Relaxed structures: Fm-3m Pt(100) on P4/mbm V3B2(201)

6 cells of Pt(100) on 1 of V3B2(201), with [011] along [010]; the film is strained by +2.4% and −0.8% in the plane and −1.3% along its normal. The learned potential PET-MAD placed the film on the substrate, for up to three pairs of terminations. DFT then relaxed up to 6 Å on each side of the interface, with the rest of the substrate held and the rest of the film rigid, and the same atoms of each slab alone.

The interface (24 B, 36 Pt and 36 V atoms), relaxed in r2SCAN+rVV10:
96
Lattice="5.6981 0 0 0 8.2782 0 0 0 35.84" pbc="T T F"
B 2.177 2.188 6.635
B 0.673 6.328 6.635
V 1.088 0.287 6.838
V 1.763 4.426 6.838
V 0.043 2.614 6.988
V 2.804 6.752 6.989
B 3.49 3.068 7.341
B 5.056 7.209 7.342
V 3.809 0.863 7.385
V 4.736 5.003 7.386
B 0.621 4.132 8.642
B 2.229 8.27 8.642
V 1.838 2.246 8.837
V 1.01 6.385 8.838
V 5.696 0.453 9.05
V 2.852 4.592 9.05
V 4.674 2.784 9.361
V 3.873 6.923 9.361
B 3.483 0.875 9.548
B 5.063 5.014 9.548
B 0.627 1.96 10.688
B 2.223 6.099 10.689
V 1.834 0.047 10.861
V 1.015 4.186 10.862
V 2.852 2.399 11.15
V 5.696 6.537 11.15
V 4.681 0.606 11.436
V 3.866 4.745 11.436
B 5.066 2.83 11.598
B 3.481 6.969 11.598
B 2.218 3.921 12.748
B 0.633 8.063 12.757
V 1.012 2.01 12.928
V 1.841 6.152 12.912
V 2.85 0.215 13.214
V 0.001 4.354 13.206
V 3.864 2.561 13.505
V 4.681 6.71 13.489
B 5.061 0.651 13.675
B 3.485 4.79 13.66
B 2.22 1.737 14.838
B 0.631 5.888 14.79
V 1.846 3.968 14.972
V 1.017 8.114 14.989
V 0.012 2.162 15.289
V 2.833 6.304 15.278
V 4.698 4.516 15.541
V 3.857 0.385 15.598
B 3.497 2.611 15.737
B 5.066 6.768 15.71
B 0.657 3.723 16.836
V 0.975 5.906 16.949
B 2.198 7.829 16.929
V 1.865 1.805 17.063
V 2.865 4.103 17.374
V 5.688 8.227 17.407
V 4.757 2.368 17.541
V 3.848 6.434 17.503
B 5.051 4.608 17.735
B 3.481 0.408 17.857
Pt 0.966 4.105 19.052
Pt 1.676 7.082 19.081
Pt 0.551 1.392 19.431
Pt 3.158 2.023 19.365
Pt 3.851 4.837 19.559
Pt 4.416 7.688 19.6
Pt 5.3 3.318 21.44
Pt 2.45 0.571 21.547
Pt 2.399 3.388 21.513
Pt 2.509 6.129 21.52
Pt 5.448 6.086 21.503
Pt 5.337 0.591 21.776
Pt 1.073 2.006 23.527
Pt 3.879 2.009 23.513
Pt 1.066 4.728 23.482
Pt 3.931 4.729 23.468
Pt 1.096 7.465 23.532
Pt 3.901 7.462 23.535
Pt 2.493 0.59 25.439
Pt 5.342 0.59 25.439
Pt 2.493 3.349 25.439
Pt 5.342 3.349 25.439
Pt 2.493 6.109 25.439
Pt 5.342 6.109 25.439
Pt 1.07 1.969 27.374
Pt 3.919 1.969 27.374
Pt 1.07 4.728 27.374
Pt 3.919 4.728 27.374
Pt 1.07 7.488 27.374
Pt 3.919 7.488 27.374
Pt 2.495 0.591 29.262
Pt 5.344 0.591 29.262
Pt 2.495 3.351 29.262
Pt 5.344 3.351 29.262
Pt 2.495 6.11 29.262
Pt 5.344 6.11 29.262

The slab of P4/mbm V3B2(201) alone (24 B and 36 V atoms), relaxed in r2SCAN+rVV10:
60
Lattice="5.6981 0 0 0 8.2782 0 0 0 25.6" pbc="T T F"
B 2.177 2.188 7.259
B 0.673 6.328 7.26
V 1.088 0.287 7.463
V 1.763 4.426 7.462
V 0.043 2.614 7.612
V 2.804 6.752 7.613
V 3.809 0.863 8.009
B 3.49 3.068 7.966
V 4.736 5.003 8.01
B 5.056 7.209 7.966
B 0.621 4.132 9.266
B 2.229 8.27 9.266
V 1.838 2.246 9.462
V 1.01 6.385 9.462
V 5.696 0.453 9.675
V 2.852 4.592 9.675
V 4.674 2.784 9.986
V 3.873 6.923 9.985
B 3.483 0.875 10.172
B 5.063 5.014 10.173
B 0.627 1.96 11.313
B 2.223 6.099 11.313
V 1.834 0.047 11.486
V 1.015 4.186 11.486
V 2.852 2.399 11.774
V 5.696 6.537 11.774
V 4.681 0.606 12.06
V 3.866 4.745 12.06
B 5.066 2.83 12.223
B 3.481 6.969 12.223
B 2.214 3.922 13.381
B 0.635 8.062 13.381
V 1.008 2.012 13.547
V 1.841 6.151 13.547
V 2.852 0.215 13.832
V 5.696 4.354 13.833
V 3.862 2.567 14.126
V 4.686 6.706 14.126
B 5.071 0.655 14.291
B 3.476 4.794 14.291
B 2.213 1.742 15.434
B 0.636 5.881 15.434
V 1.825 3.972 15.631
V 1.025 8.111 15.631
V 5.694 2.164 15.935
V 2.853 6.303 15.935
V 3.859 0.374 16.159
V 4.689 4.513 16.159
B 3.472 2.624 16.343
B 5.075 6.763 16.343
V 1.874 1.765 17.595
V 0.975 5.904 17.595
B 0.644 3.67 17.658
B 2.205 7.809 17.658
V 2.887 4.128 18.015
V 5.66 8.267 18.015
V 4.607 2.322 18.16
V 3.94 6.462 18.16
B 3.488 0.445 18.358
B 5.059 4.584 18.358

The strained slab of Fm-3m Pt(100) alone (36 Pt atoms), relaxed in r2SCAN+rVV10:
36
Lattice="5.6981 0 0 0 8.2782 0 0 0 23.04" pbc="T T F"
Pt 1.053 1.946 6.738
Pt 3.898 1.946 6.738
Pt 1.052 4.706 6.738
Pt 3.899 4.706 6.738
Pt 1.052 7.465 6.738
Pt 3.9 7.465 6.738
Pt 2.476 0.567 8.636
Pt 5.324 0.567 8.635
Pt 2.475 3.326 8.636
Pt 5.324 3.326 8.634
Pt 2.476 6.086 8.636
Pt 5.325 6.086 8.635
Pt 1.05 1.946 10.559
Pt 3.899 1.946 10.559
Pt 1.05 4.706 10.559
Pt 3.899 4.706 10.559
Pt 1.05 7.465 10.559
Pt 3.9 7.465 10.559
Pt 2.475 0.567 12.485
Pt 5.324 0.567 12.485
Pt 2.475 3.326 12.485
Pt 5.324 3.326 12.485
Pt 2.475 6.085 12.485
Pt 5.324 6.085 12.485
Pt 1.052 1.946 14.421
Pt 3.901 1.946 14.421
Pt 1.052 4.705 14.421
Pt 3.901 4.705 14.421
Pt 1.052 7.464 14.421
Pt 3.901 7.464 14.421
Pt 2.477 0.568 16.309
Pt 5.326 0.568 16.309
Pt 2.477 3.327 16.309
Pt 5.326 3.327 16.309
Pt 2.477 6.087 16.309
Pt 5.326 6.087 16.309
